Relaxed point defects in Sb3H5FK9 (P4mm)

Each is one defect in a periodic cell, named by the atoms that it adds and removes. Nearby atoms may have rearranged, and its site needn't be the most stable one. Unless it was free, the lattice is the bulk crystal's, which may come from another functional.

K in place of one Sb atom (F4H20K37Sb11, charge +2), loosely relaxed in r2SCAN+rVV10:
72
Lattice="10.985 0 0 0 10.985 0 0 0 15.4313" pbc="T T T"
Sb 5.498 0.038 0.03
Sb 0.035 5.503 0.031
Sb 0.012 0.014 0.114
K 2.782 2.787 0.07
K 8.222 2.787 0.079
K 2.786 8.219 0.081
K 8.267 8.269 0.059
H 5.534 5.525 1.733
H 5.495 0.026 1.784
H 0.041 5.494 1.785
H 10.975 10.981 1.885
K 2.751 0.012 2.607
K 8.241 0.017 2.649
K 0.012 2.747 2.609
H 2.757 2.756 2.627
K 5.495 2.772 2.625
H 8.244 2.768 2.629
K 2.78 5.496 2.629
K 8.251 5.518 2.595
K 0.017 8.238 2.649
H 2.768 8.244 2.631
K 5.516 8.246 2.599
H 8.257 8.256 2.657
Sb 5.444 0.012 5.077
Sb 0.009 5.454 5.081
K 2.769 2.766 5.183
K 8.218 2.837 5.159
Sb 5.503 5.507 5.186
K 2.834 8.216 5.16
K 8.228 8.222 5.233
Sb 10.97 10.974 5.32
H 5.416 0.002 6.838
H 0.013 5.421 6.842
H 5.493 5.487 6.953
H 10.906 10.923 7.131
K 8.045 0.106 7.358
K 0.104 8.052 7.375
K 10.984 2.845 7.593
K 8.249 5.474 7.65
K 2.843 10.984 7.596
K 5.472 2.732 7.701
K 2.734 5.473 7.702
K 5.474 8.247 7.657
F 2.681 2.68 7.781
F 8.299 2.724 7.751
F 2.725 8.299 7.752
F 8.425 8.427 7.923
K 9.796 9.841 10.004
Sb 5.295 5.305 10.213
Sb 10.908 5.716 10.233
Sb 5.727 10.907 10.234
K 2.78 2.779 10.316
K 8.078 2.971 10.292
K 7.665 7.646 10.318
K 2.961 8.083 10.293
H 0.133 0.131 11.735
H 5.66 5.648 11.899
H 5.599 0.042 11.97
H 0.04 5.597 11.973
H 8.359 8.359 12.738
H 2.727 2.724 12.88
H 8.284 2.775 12.865
H 2.774 8.285 12.865
K 5.498 2.752 12.967
K 2.752 5.497 12.965
K 2.691 0.018 13.064
K 0.015 2.693 13.057
K 8.346 5.503 13.085
K 5.503 8.343 13.076
K 8.283 0.077 13.163
K 0.073 8.285 13.16
Sb 5.522 5.53 15.404

K in place of one Sb atom (F4H20K37Sb11, charge +1, atomic moments summing to 0.4 μB), loosely relaxed in r2SCAN+rVV10:
72
Lattice="10.985 0 0 0 10.985 0 0 0 15.4313" pbc="T T T"
Sb 5.458 0.005 0.026
K 2.756 2.76 0.042
Sb 10.982 5.461 0.028
K 8.214 2.785 0.054
K 2.784 8.216 0.059
K 8.204 8.21 0.065
Sb 10.96 10.969 0.199
H 5.515 5.508 1.718
H -0.001 5.447 1.782
H 5.452 10.976 1.779
H 10.974 10.977 1.967
K 2.717 0.004 2.626
K 0.002 2.713 2.626
H 2.765 2.764 2.603
K 5.489 2.751 2.601
H 8.219 2.764 2.598
K 2.752 5.491 2.607
K 8.24 5.498 2.616
H 2.763 8.22 2.602
K 5.498 8.237 2.62
H 8.217 8.217 2.614
K 10.981 8.241 2.62
K 8.243 10.982 2.619
Sb 5.485 0.019 5.077
Sb 0.014 5.484 5.078
Sb 5.516 5.521 5.138
Sb 0.012 0.009 5.193
K 2.773 2.768 5.162
K 8.239 2.793 5.152
K 2.793 8.239 5.154
K 8.238 8.237 5.192
H 5.466 0.035 6.846
H 0.04 5.469 6.847
H 5.514 5.51 6.917
H 0.009 0.015 7.002
K 8.143 0.068 7.427
K 0.067 8.146 7.42
K 2.816 0.039 7.594
K 0.038 2.817 7.594
K 8.271 5.47 7.641
K 5.467 8.273 7.643
F 2.79 2.789 7.72
K 5.503 2.754 7.681
F 8.26 2.785 7.715
K 2.752 5.502 7.683
F 2.783 8.263 7.718
F 8.41 8.408 7.774
Sb 5.425 5.423 10.235
Sb 10.948 5.686 10.215
K 7.876 7.884 10.246
K 10.337 10.315 10.219
Sb 5.669 10.955 10.221
K 2.811 2.811 10.267
K 8.106 2.956 10.265
K 2.953 8.108 10.269
H 0 5.496 11.962
H 5.573 5.565 11.976
H 5.488 10.982 11.966
H 10.913 10.906 12.553
H 8.25 2.744 12.845
H 8.282 8.284 12.804
H 2.717 2.718 12.854
K 5.478 2.718 12.915
K 2.714 5.479 12.915
H 2.743 8.252 12.85
K 8.29 5.492 12.976
K 5.488 8.286 12.974
K 2.647 -0.001 13.075
K 10.982 2.639 13.071
K 8.234 0.019 13.204
K 0.015 8.23 13.217
Sb 5.491 5.498 15.39

K in place of one H atom (F4H19K37Sb12, charge +2), loosely relaxed in r2SCAN+rVV10:
72
Lattice="10.985 0 0 0 10.985 0 0 0 15.4313" pbc="T T T"
K 1.767 1.848 0.014
Sb 10.569 10.593 0.032
Sb 5.067 0.486 0.121
K 8.205 2.86 0.064
Sb 0.393 5.163 0.137
K 2.73 8.269 0.065
Sb 5.982 6.04 0.205
K 8.775 7.773 0.162
H 0.213 0.175 1.588
H 5.26 5.21 1.595
H 5.532 0.032 1.753
H 10.969 5.577 1.791
K 8.199 10.939 2.635
H 8.217 2.752 2.669
H 8.334 8.237 2.723
H 2.781 8.264 2.672
K 5.592 8.356 2.749
K 2.777 5.713 2.849
K 5.67 2.748 2.882
K 10.768 2.791 2.876
K 8.249 5.532 2.918
K 0.034 8.273 2.852
K 2.793 10.809 2.897
Sb 0.002 0.03 5.156
Sb 5.473 0.033 5.211
Sb 0.034 5.482 5.205
Sb 5.477 5.491 5.188
K 8.21 2.679 5.284
K 2.74 2.768 5.33
K 2.79 8.218 5.287
K 8.243 8.291 5.29
H 0.096 0.099 6.906
H 5.377 5.38 6.936
H 5.479 0.007 6.965
H 0.036 5.449 6.965
F 2.713 2.729 7.801
K 5.47 2.731 7.85
F 8.208 2.718 7.771
K 10.944 2.74 7.805
K 8.208 5.475 7.796
F 2.735 8.224 7.77
K 5.493 8.2 7.788
F 8.226 8.219 7.804
K 10.965 8.235 7.812
K 2.737 10.958 7.799
K 8.242 10.951 7.807
K 2.724 5.483 7.854
K 2.672 2.694 10.317
K 8.255 2.657 10.267
Sb 5.446 5.472 10.287
Sb 10.922 5.47 10.256
K 2.789 8.277 10.262
K 8.194 8.26 10.34
Sb 5.471 10.933 10.26
Sb 10.952 10.955 10.27
H 5.42 5.477 12.043
H 10.879 5.457 12.016
H 5.441 10.884 12.015
H 10.859 10.941 12.019
K 5.551 2.646 12.538
K 2.637 5.589 12.539
K 10.845 2.696 12.696
K 2.688 10.891 12.7
K 8.171 5.449 12.76
K 10.974 8.207 12.766
H 8.186 2.712 12.89
H 2.731 8.222 12.882
H 2.697 2.733 13.043
H 8.231 8.176 13.017
K 5.485 8.256 12.96
K 8.079 10.932 13.038
K 3.811 3.866 15.132

K in place of one H atom (F4H19K37Sb12, charge -2), relaxed in r2SCAN+rVV10:
72
Lattice="10.985 0 0 0 10.985 0 0 0 15.4313" pbc="T T T"
K 8.388 8.38 -0.001
H 5.923 0.428 1.38
H 0.117 5.972 1.499
H 10.435 10.456 1.463
H 5.57 5.508 1.81
K 10.729 3.531 1.977
K 3.569 10.748 2.242
H 8.309 2.735 2.588
K 2.777 5.606 2.614
H 2.765 8.301 2.599
H 8.263 8.281 2.642
K 8.222 5.587 2.67
K 5.574 8.112 2.651
K 5.616 2.93 2.783
K 0 8.175 2.848
K 8.126 10.977 2.833
K 0.864 0.998 3.076
Sb 5.398 0.095 5.204
K 8.377 2.734 5.236
Sb 0.068 5.381 5.156
Sb 5.526 5.543 5.171
K 2.735 8.28 5.243
K 2.875 2.914 5.261
K 8.205 8.175 5.293
Sb 10.779 10.728 5.657
H 5.565 5.551 6.975
H 5.528 10.822 7.043
H 10.897 5.452 7.08
H 10.786 10.706 7.425
K 2.755 -0.001 7.797
K 5.519 2.737 7.786
F 8.22 2.741 7.757
K 0.016 2.76 7.784
F 2.777 2.756 7.765
K 2.698 5.5 7.788
K 8.253 5.456 7.805
F 2.766 8.202 7.764
K 5.467 8.21 7.799
F 8.163 8.159 7.798
K 10.965 8.058 7.919
K 8.114 10.951 7.915
Sb 0.017 0.029 10.253
K 2.704 2.76 10.277
K 8.318 2.814 10.279
Sb 5.492 5.483 10.25
Sb 10.979 5.47 10.309
K 8.193 8.149 10.307
K 2.801 8.236 10.282
Sb 5.469 10.956 10.263
H 0.082 0.126 12.029
H 5.532 5.511 12.054
H 5.518 10.899 12.052
H 10.975 5.554 12.157
K 8.306 0.014 12.694
K 5.516 2.752 12.688
K 0.008 8.332 12.698
K 2.772 0.017 12.796
H 2.751 2.746 12.844
H 8.257 2.782 12.842
K 2.752 5.526 12.819
H 2.806 8.288 12.833
H 8.244 8.268 12.845
K 0.002 2.854 12.893
K 8.247 5.534 12.939
K 5.537 8.193 12.904
Sb 0.029 5.806 15.1
Sb 5.67 10.947 15.091
Sb 0.014 0.081 15.319
K 8.015 2.606 15.393
K 2.993 2.795 15.415
Sb 5.559 5.521 15.417
K 2.675 8.217 15.392

K in place of one H atom (F4H19K37Sb12, charge -4), relaxed in r2SCAN+rVV10:
72
Lattice="10.985 0 0 0 10.985 0 0 0 15.4313" pbc="T T T"
Sb 10.968 5.433 0.001
Sb 5.445 10.964 0.014
H 5.498 5.488 1.641
H 0.034 0.025 1.663
H 10.973 5.507 1.797
H 5.514 10.973 1.809
H 2.773 2.769 2.52
H 8.219 2.786 2.494
H 2.789 8.215 2.494
H 8.205 8.204 2.482
K 10.982 8.262 2.493
K 8.268 10.978 2.514
K 5.496 2.645 2.565
K 0 2.764 2.605
K 2.645 5.492 2.551
K 8.339 5.497 2.616
K 5.5 8.338 2.628
K 2.774 10.982 2.632
Sb 5.651 0.016 4.944
Sb 0.009 5.65 4.93
Sb 0.017 0.018 5.095
K 8.258 2.628 5.073
K 2.708 2.735 5.108
Sb 5.461 5.475 5.109
K 2.619 8.233 5.073
K 8.354 8.344 5.073
H 5.469 5.459 6.859
K 10.84 3.416 7.283
K 3.381 10.837 7.264
K 10.961 8.126 7.489
K 8.12 10.963 7.492
K 5.58 2.651 7.61
K 2.646 5.576 7.634
K 8.268 5.554 7.604
K 5.557 8.275 7.593
F 2.542 2.56 7.708
F 8.279 2.783 7.668
F 8.226 8.223 7.671
F 2.764 8.275 7.666
K 0.741 0.771 8.158
H 5.663 0.011 8.332
H 10.968 5.687 8.337
Sb 5.472 5.484 10.141
K 8.271 2.687 10.23
Sb 10.982 5.497 10.198
K 2.679 8.282 10.227
K 8.26 8.262 10.229
Sb 5.495 10.98 10.188
K 2.813 2.808 10.253
Sb 10.835 10.833 10.865
H 5.466 5.418 11.896
H 10.963 5.338 12.623
H 10.672 10.641 12.584
H 5.345 10.955 12.649
K 5.464 2.598 12.837
H 8.169 2.744 12.811
H 2.755 2.752 12.819
K 2.609 5.464 12.833
K 8.321 5.453 12.783
H 2.745 8.173 12.809
H 8.161 8.163 12.81
K 5.452 8.321 12.774
K 10.957 2.789 12.932
K 10.957 7.95 12.939
K 2.793 10.955 12.924
K 7.953 10.954 12.937
Sb 5.467 5.471 15.315
Sb 10.962 10.964 15.331
K 2.733 2.713 15.411
K 8.223 2.758 15.392
K 2.773 8.237 15.393
K 8.172 8.186 15.383

K in place of one H atom (F4H19K37Sb12, charge +1, atomic moments summing to 0.4 μB), loosely relaxed in r2SCAN+rVV10:
72
Lattice="10.985 0 0 0 10.985 0 0 0 15.4313" pbc="T T T"
Sb 10.593 10.594 0.015
K 1.791 1.845 0.089
K 8.216 2.849 0.059
K 8.683 7.856 0.138
K 2.72 8.25 0.061
Sb 5.967 5.995 0.168
H 0.22 0.187 1.576
H 5.262 5.209 1.59
H 5.502 0.044 1.694
H 10.957 5.58 1.687
K 8.21 10.944 2.613
H 8.231 2.748 2.671
H 8.322 8.238 2.721
H 2.773 8.261 2.675
K 5.572 8.343 2.707
K 2.717 5.616 2.843
K 0.025 8.277 2.836
K 5.589 2.693 2.851
K 10.857 2.837 2.894
K 8.236 5.521 2.891
K 2.835 10.885 2.887
Sb 0.002 0.026 5.208
Sb 5.498 -0.001 5.238
Sb 5.475 5.49 5.229
K 8.206 2.675 5.274
K 2.745 2.772 5.285
Sb -0.001 5.51 5.255
K 2.794 8.216 5.277
K 8.235 8.283 5.288
H -0.001 0.001 6.969
H 5.462 5.464 6.992
H 10.962 5.509 7.01
H 5.526 10.946 6.998
F 2.715 2.731 7.791
K 5.468 2.737 7.825
F 8.21 2.716 7.772
K 10.953 2.739 7.785
K 2.731 5.483 7.83
K 8.217 5.475 7.805
F 2.733 8.227 7.771
K 5.493 8.211 7.794
F 8.223 8.221 7.808
K 10.966 8.234 7.82
K 2.734 10.969 7.78
K 8.239 10.952 7.811
K 2.679 2.703 10.311
K 8.257 2.662 10.272
Sb 5.456 5.479 10.282
Sb 10.937 5.463 10.255
K 2.794 8.275 10.269
K 8.189 8.259 10.342
Sb 5.46 10.956 10.261
Sb 10.953 10.955 10.274
H 5.437 5.498 12.039
H 10.898 5.455 12.014
H 5.443 10.904 12.017
H 10.864 10.943 12.024
K 5.538 2.674 12.601
K 2.66 5.575 12.608
K 10.869 2.698 12.746
K 2.68 10.909 12.745
K 8.2 5.458 12.792
K 10.977 8.185 12.789
H 8.197 2.716 12.878
H 2.735 8.228 12.874
H 2.707 2.746 13.043
H 8.233 8.184 12.977
K 5.489 8.277 12.986
K 8.099 10.937 13.03
K 3.777 3.811 15.267
Sb 5.195 0.319 15.42
Sb 0.282 5.244 15.407

K in place of one F atom (F3H20K37Sb12, charge +2), loosely relaxed in r2SCAN+rVV10:
72
Lattice="10.985 0 0 0 10.985 0 0 0 15.4313" pbc="T T T"
K 2.588 2.589 0.042
K 8.4 2.79 0.027
Sb 10.981 5.499 0.001
K 8.229 8.234 0.024
K 2.787 8.405 0.031
H 0.042 0.029 1.758
H 10.951 5.453 1.76
H 5.565 5.553 1.761
H 5.467 10.942 1.763
K 5.538 2.762 2.359
K 2.764 5.537 2.363
H 2.744 2.743 2.508
K 8.236 0.007 2.554
H 8.259 2.747 2.6
K 8.267 5.514 2.633
K 0.007 8.236 2.552
H 2.749 8.26 2.598
K 5.512 8.263 2.634
H 8.264 8.266 2.626
K 10.965 2.734 2.723
K 2.741 10.966 2.725
K 2.981 2.993 4.896
K 8.027 2.724 5.144
Sb 5.506 5.516 5.121
K 2.718 8.044 5.142
Sb 5.379 0.074 5.228
Sb 0.068 5.401 5.225
K 8.299 8.298 5.18
Sb 0.099 0.107 5.339
H 5.437 5.431 6.895
H 10.962 5.624 6.964
H 5.635 10.942 6.977
H 0.079 0.036 7.108
K 1.92 1.917 7.743
F 7.938 2.8 7.734
K 10.299 3.077 7.744
F 2.798 7.939 7.734
F 8.251 8.252 7.731
K 5.52 2.769 7.773
K 2.768 5.521 7.764
K 8.127 5.595 7.757
K 5.594 8.124 7.759
K 10.973 8.223 7.768
K 3.081 10.298 7.769
K 8.228 10.974 7.77
Sb 0.074 0.077 10.083
Sb 5.445 0.06 10.2
Sb 0.053 5.443 10.187
K 8.054 2.74 10.337
Sb 5.499 5.503 10.253
K 2.732 8.043 10.338
K 8.289 8.289 10.286
K 2.961 2.976 10.625
H 0.217 0.211 11.817
H 5.37 0.092 11.945
H 0.108 5.356 11.929
H 5.353 5.343 11.99
H 8.272 8.27 12.845
K 8.252 0.015 12.927
H 8.247 2.745 12.881
K 10.97 2.746 12.858
K 8.258 5.51 12.88
H 2.746 8.244 12.881
K 0.014 8.253 12.93
K 5.509 8.252 12.88
K 2.75 10.971 12.854
H 2.76 2.76 13.001
K 5.535 2.748 13.16
K 2.751 5.535 13.166
Sb 5.495 0 15.43
Sb 5.544 5.547 15.427
Sb 10.967 10.976 15.424

K in place of one F atom (F3H20K37Sb12, charge -4), loosely relaxed in r2SCAN+rVV10:
72
Lattice="10.985 0 0 0 10.985 0 0 0 15.4313" pbc="T T T"
Sb 0.07 0.076 0.023
Sb 10.977 5.527 0.005
H 5.464 0.005 1.717
H 0.035 0.062 1.8
H 0.031 5.49 1.757
H 5.519 5.498 1.778
K 5.501 2.836 2.447
K 8.403 0.02 2.526
H 2.779 2.766 2.51
H 8.263 2.782 2.52
K 2.872 5.5 2.461
H 2.813 8.271 2.505
H 8.237 8.253 2.499
K 0.029 8.433 2.491
K 2.682 0.03 2.617
K 0.037 2.697 2.626
K 8.13 5.504 2.575
K 5.516 8.115 2.569
Sb 0.011 5.717 4.676
Sb 5.619 10.911 4.75
Sb 0.03 0.051 5.054
K 7.937 2.706 5.069
K 2.935 2.876 5.107
Sb 5.503 5.458 5.09
K 2.763 7.993 5.067
K 8.199 8.146 5.076
H 5.602 0.721 6.33
H 0.545 5.793 6.369
K 10.686 3.39 6.949
K 3.224 10.72 7.113
K 8.087 10.869 7.395
K 10.897 8.181 7.451
F 8.132 8.126 7.627
F 8.298 2.702 7.665
K 5.531 8.091 7.727
F 2.728 8.258 7.665
K 8.089 5.547 7.784
K 2.98 5.632 7.846
K 5.661 3.019 7.879
K 0.49 0.84 8.284
H 5.567 5.591 8.482
H 9.956 10.034 8.885
Sb 5.401 0.101 10.184
Sb 0.109 5.348 10.182
K 8.434 8.492 10.24
K 8.424 2.502 10.257
K 2.751 2.731 10.349
Sb 5.535 5.57 10.328
K 2.551 8.401 10.251
Sb 10.925 10.878 11.201
H 6.03 10.463 11.718
H 10.614 5.791 11.868
K 8.102 5.503 12.74
H 8.253 2.778 12.846
K 5.533 2.863 12.795
K 2.867 5.52 12.788
H 5.494 5.471 12.79
K 5.51 8.079 12.778
H 2.795 8.234 12.842
K 2.984 0.016 12.933
H 0.446 0.359 12.852
H 2.81 2.795 12.889
K 0.031 2.941 12.945
H 8.224 8.21 12.859
K 0.02 8.149 13.149
K 8.218 0.014 13.176
K 2.754 2.75 15.403
K 8.285 2.863 15.401
Sb 5.5 5.494 15.394
K 8.174 8.135 15.41
K 2.855 8.265 15.402
Sb 5.544 10.959 15.406

K in place of one F atom (F3H20K37Sb12, charge +1, atomic moments summing to 0.5 μB), loosely relaxed in r2SCAN+rVV10:
72
Lattice="10.985 0 0 0 10.985 0 0 0 15.4313" pbc="T T T"
Sb 5.484 0.001 0.009
K 2.756 2.756 0.05
K 8.249 2.808 0.034
Sb 5.495 5.497 0.011
Sb 10.98 5.485 0.002
K 2.808 8.246 0.034
K 8.206 8.208 0.035
H 0.057 0.064 1.733
H 5.49 5.488 1.773
H 10.958 5.53 1.752
H 5.528 10.952 1.757
K 8.322 0.022 2.444
K 0.022 8.325 2.438
K 5.51 2.744 2.523
K 10.981 2.781 2.545
K 2.741 5.512 2.524
K 2.778 10.978 2.544
H 2.733 2.732 2.613
H 8.262 2.813 2.594
K 8.221 5.531 2.627
K 5.527 8.223 2.637
H 8.246 8.248 2.596
H 2.81 8.263 2.594
Sb 10.945 5.714 4.941
Sb 0.052 0.057 4.99
Sb 5.698 10.967 4.961
K 8.158 2.664 5.145
K 2.66 8.153 5.146
K 2.845 2.835 5.155
Sb 5.488 5.495 5.192
K 8.363 8.371 5.166
H 10.291 10.284 6.384
H 5.888 0.446 6.648
H 0.537 5.908 6.6
H 5.501 5.498 6.958
K 10.703 3.545 7.42
K 3.494 10.704 7.435
F 8.304 2.737 7.752
K 8.152 5.629 7.751
K 5.625 8.169 7.751
F 2.737 8.29 7.753
F 8.294 8.297 7.78
K 5.672 2.863 7.876
K 2.887 5.661 7.888
K 10.979 8.156 7.901
K 8.162 10.977 7.899
K 0.742 0.796 8.102
Sb 5.456 0.05 10.25
Sb 0.05 5.455 10.252
Sb 5.527 5.522 10.292
K 2.788 2.781 10.378
K 8.341 2.751 10.351
K 8.24 8.24 10.37
K 2.751 8.338 10.353
Sb 10.864 10.854 10.821
H 5.541 5.525 12.04
H 10.909 5.501 11.988
H 5.52 10.891 11.986
H 10.729 10.714 12.529
K 5.51 2.75 12.934
H 2.782 2.776 12.92
H 8.222 2.773 12.894
K 2.757 5.509 12.935
K 8.233 5.486 12.939
H 2.777 8.217 12.898
K 5.486 8.226 12.939
H 8.2 8.197 12.91
K 2.759 0.001 12.998
K 0.004 2.753 12.995
K 8.128 0.002 13.067
K 0.003 8.118 13.065
Sb 0.019 0.025 15.412

K in place of one F atom (F3H20K37Sb12, charge -3, atomic moments summing to 0.4 μB), loosely relaxed in r2SCAN+rVV10:
72
Lattice="10.985 0 0 0 10.985 0 0 0 15.4313" pbc="T T T"
Sb 0.071 0.062 0.014
H 0.033 5.499 1.712
H 5.482 10.979 1.703
H 0.034 0.068 1.798
H 5.533 5.51 1.786
K 5.51 2.846 2.447
H 2.779 2.774 2.506
H 8.278 2.788 2.524
K 2.882 5.508 2.468
H 2.811 8.287 2.514
H 8.255 8.257 2.519
K 0.042 8.441 2.533
K 2.688 0.041 2.594
K 8.405 0.029 2.551
K 0.041 2.72 2.604
K 8.137 5.502 2.585
K 5.518 8.123 2.568
Sb 0.012 5.724 4.744
Sb 5.582 10.928 4.806
Sb 0.076 0.125 5.092
K 7.967 2.714 5.071
K 2.921 2.837 5.061
Sb 5.473 5.443 5.123
K 2.787 8.052 5.072
K 8.162 8.141 5.077
H 5.662 0.648 6.413
H 0.554 5.831 6.41
K 10.675 3.398 7.005
K 3.197 10.723 7.199
K 10.887 8.246 7.443
K 8.125 10.869 7.375
F 8.132 8.135 7.62
F 8.293 2.705 7.674
K 5.525 8.081 7.714
F 2.721 8.247 7.672
K 5.665 2.981 7.843
K 8.05 5.55 7.765
K 2.957 5.636 7.785
K 0.459 0.894 8.324
H 5.517 5.558 8.462
H 9.958 10.082 8.877
Sb 5.425 0.082 10.1
Sb 0.058 5.4 10.063
K 8.441 8.502 10.213
K 8.388 2.491 10.266
K 2.778 2.754 10.349
Sb 5.489 5.514 10.31
K 2.546 8.372 10.257
Sb 10.946 10.869 11.198
H 5.952 10.483 11.663
H 10.705 5.625 11.783
K 8.086 5.499 12.745
H 8.254 2.778 12.842
K 5.535 2.888 12.83
K 2.891 5.521 12.821
H 5.484 5.468 12.789
K 5.511 8.053 12.79
H 2.788 8.228 12.844
K 2.98 0.006 12.948
H 0.457 0.329 12.863
H 2.8 2.798 12.867
H 8.225 8.204 12.852
K 0.027 2.891 12.962
K 0.011 8.149 13.148
K 8.219 0.003 13.166
K 2.768 2.756 15.405
K 8.276 2.854 15.419
Sb 0.013 5.511 15.398
Sb 5.524 5.492 15.391
K 8.18 8.146 15.425
K 2.854 8.268 15.416
Sb 5.541 10.98 15.39

Sb in place of one K atom (F4H20K35Sb13, charge +2), loosely relaxed in r2SCAN+rVV10:
72
Lattice="10.985 0 0 0 10.985 0 0 0 15.4313" pbc="T T T"
K 2.742 3.05 0.015
K 8.25 3.031 0.083
Sb 0.002 5.521 0.069
Sb 5.493 5.512 0.068
K 2.753 7.938 0.055
K 8.228 7.998 0.076
Sb 0.689 10.966 0.258
Sb 4.812 10.96 0.261
H 6.067 0.057 1.467
H 10.435 10.978 1.455
H 0.005 5.456 1.83
H 5.499 5.463 1.83
Sb 2.755 10.959 2.381
H 2.754 2.59 2.543
H 2.761 9.046 2.523
H 8.245 2.646 2.592
H 8.24 8.338 2.598
K 0.042 2.677 2.736
K 5.459 2.689 2.728
K 8.246 5.49 2.736
K 5.514 8.254 2.724
K 10.967 8.263 2.725
K 2.75 5.315 2.816
K 8.247 0.003 3.011
Sb 0.01 5.5 5.105
Sb 5.492 5.496 5.104
K 2.753 2.43 5.173
K 8.241 2.818 5.229
K 8.244 8.158 5.244
K 2.747 8.436 5.191
Sb 5.526 10.949 5.166
Sb 10.959 10.955 5.181
H 0.024 5.515 6.864
H 5.483 5.514 6.865
H 0.053 10.957 6.939
H 5.371 10.952 6.915
K 2.749 5.469 7.601
F 2.748 2.711 7.699
K 5.487 2.748 7.747
K 0.009 2.751 7.746
F 8.241 2.761 7.746
F 2.748 8.24 7.705
K 8.243 5.49 7.779
K 0.003 8.222 7.768
K 5.494 8.226 7.767
F 8.243 8.215 7.758
K 8.239 10.979 7.763
K 2.735 10.968 7.885
K 2.748 2.853 10.231
K 2.743 8.127 10.239
K 8.239 2.788 10.274
Sb 5.5 5.495 10.29
Sb 10.973 5.497 10.293
K 8.242 8.2 10.28
Sb 5.489 10.983 10.256
Sb 10.965 10.982 10.268
H 5.472 0 12.012
H 10.977 0.003 12.027
H 5.489 5.483 12.049
H 0.011 5.489 12.052
K 2.742 0.005 12.599
K 8.227 0.004 12.569
K 0.029 2.745 12.827
K 5.459 2.745 12.828
K 2.746 5.485 12.784
K 8.24 5.494 12.793
K 0.025 8.244 12.839
K 5.465 8.24 12.823
H 2.746 2.726 12.864
H 2.748 8.256 12.896
H 8.235 2.657 12.964
H 8.235 8.328 12.958

Sb in place of one K atom (F4H20K35Sb13, charge -2), relaxed in r2SCAN+rVV10:
72
Lattice="10.985 0 0 0 10.985 0 0 0 15.4313" pbc="T T T"
K 8.243 2.811 0.084
Sb 5.492 5.599 0.105
Sb 10.98 5.612 0.101
K 8.235 8.263 0.08
K 2.746 8.735 0.079
K 2.754 2.033 0.201
H 4.543 10.849 1.062
H 0.947 10.858 1.06
H 10.882 5.074 1.761
H 5.582 5.201 1.802
K 8.24 0.051 2.533
K 0.128 2.327 2.606
K 5.375 2.364 2.601
H 2.748 2.935 2.603
K 2.74 5.458 2.553
K 5.557 8.545 2.631
K 10.917 8.552 2.622
H 8.249 2.767 2.658
H 8.239 8.294 2.687
H 2.737 8.851 2.701
K 8.246 5.516 2.783
Sb 2.757 10.638 2.972
Sb 0.024 5.508 5.142
Sb 5.463 5.514 5.141
K 2.747 2.493 5.158
Sb 5.524 0.022 5.317
Sb 10.961 0.009 5.316
K 8.251 2.537 5.254
K 2.733 8.21 5.299
K 8.244 8.57 5.287
H 6.923 0.445 6.373
H 9.539 0.365 6.362
H 0.066 5.553 6.902
H 5.44 5.555 6.902
K 8.24 5.519 7.594
K 5.516 2.689 7.714
K 10.968 2.68 7.715
F 2.747 2.758 7.743
K 2.749 5.435 7.686
F 8.246 2.866 7.809
F 2.749 8.166 7.817
F 8.237 8.209 7.824
K 0.002 8.279 7.775
K 5.492 8.274 7.773
K 2.744 10.966 7.78
K 8.237 10.938 8.335
K 2.75 2.832 10.293
K 8.245 2.926 10.33
Sb 0.014 5.489 10.288
Sb 5.48 5.486 10.299
K 8.239 8.031 10.344
K 2.75 8.097 10.347
Sb 0.063 10.982 10.275
Sb 5.431 10.98 10.282
H 0.035 0.016 12.031
H 5.449 0.009 12.035
H 0.049 5.5 12.044
H 5.449 5.491 12.056
K 2.745 10.984 12.693
K 8.235 0.006 12.776
K 0.029 2.761 12.933
K 5.467 2.751 12.937
H 8.238 2.797 12.897
K 0.003 8.242 12.894
H 2.741 8.186 12.946
K 5.488 8.243 12.901
H 8.24 8.174 12.892
H 2.747 2.734 12.956
K 8.241 5.485 13.05
K 2.747 5.436 13.25
Sb 5.742 0.004 15.172
Sb 10.727 0.007 15.177

Sb in place of one K atom (F4H20K35Sb13, charge +1, atomic moments summing to 0.4 μB), loosely relaxed in r2SCAN+rVV10:
72
Lattice="10.985 0 0 0 10.985 0 0 0 15.4313" pbc="T T T"
K 2.855 2.896 0.031
K 2.849 8.049 0.012
K 8.158 2.869 0.081
Sb 0.013 5.535 0.056
Sb 5.496 5.518 0.062
K 8.183 8.154 0.062
Sb 0.627 10.948 0.165
H 10.21 10.957 1.19
H 5.991 0.01 1.617
H 0.023 5.436 1.819
H 5.486 5.425 1.825
Sb 2.572 10.904 2.306
H 2.684 9.057 2.458
H 8.248 2.672 2.619
H 2.708 2.769 2.572
H 8.245 8.322 2.622
K 5.407 2.579 2.689
K 0.04 2.658 2.744
K 8.237 5.488 2.667
K 10.937 8.292 2.73
K 5.513 8.353 2.671
K 2.743 5.377 2.784
K 8.262 0.012 3.014
Sb 5.49 5.505 5.085
Sb 10.973 5.507 5.108
K 2.747 2.388 5.152
K 8.229 2.822 5.235
K 2.736 8.488 5.187
Sb 5.519 10.953 5.244
K 8.236 8.166 5.254
Sb 10.977 10.966 5.33
H 5.489 5.535 6.847
H 0.012 5.54 6.867
H 5.496 10.93 6.994
H 10.681 10.949 7.058
K 2.747 5.462 7.571
K 0.005 2.744 7.743
F 2.754 2.731 7.703
K 5.472 2.756 7.739
F 2.753 8.215 7.707
F 8.219 2.778 7.755
K 8.241 5.489 7.781
K 5.482 8.207 7.77
F 8.221 8.198 7.772
K 10.981 8.233 7.776
K 8.168 10.981 7.838
K 2.719 10.97 7.882
K 2.759 2.841 10.242
K 2.759 8.122 10.244
Sb 10.954 -0.001 10.302
K 8.258 2.785 10.283
Sb 0.018 5.493 10.283
Sb 5.518 5.492 10.288
K 8.259 8.197 10.292
Sb 5.479 10.981 10.275
H 5.471 -0.001 12.029
H 0.016 5.482 12.038
H 5.503 5.477 12.046
H 10.964 0.005 12.065
K 2.763 0.002 12.671
K 8.203 10.984 12.693
K 5.509 2.748 12.832
K 2.754 5.47 12.845
K 0.039 8.232 12.845
K 5.522 8.228 12.818
H 2.77 2.724 12.861
H 8.289 2.712 12.927
K 0.046 2.753 12.862
K 8.27 5.491 12.874
H 2.775 8.242 12.863
H 8.288 8.265 12.918
Sb 5.487 10.969 15.377
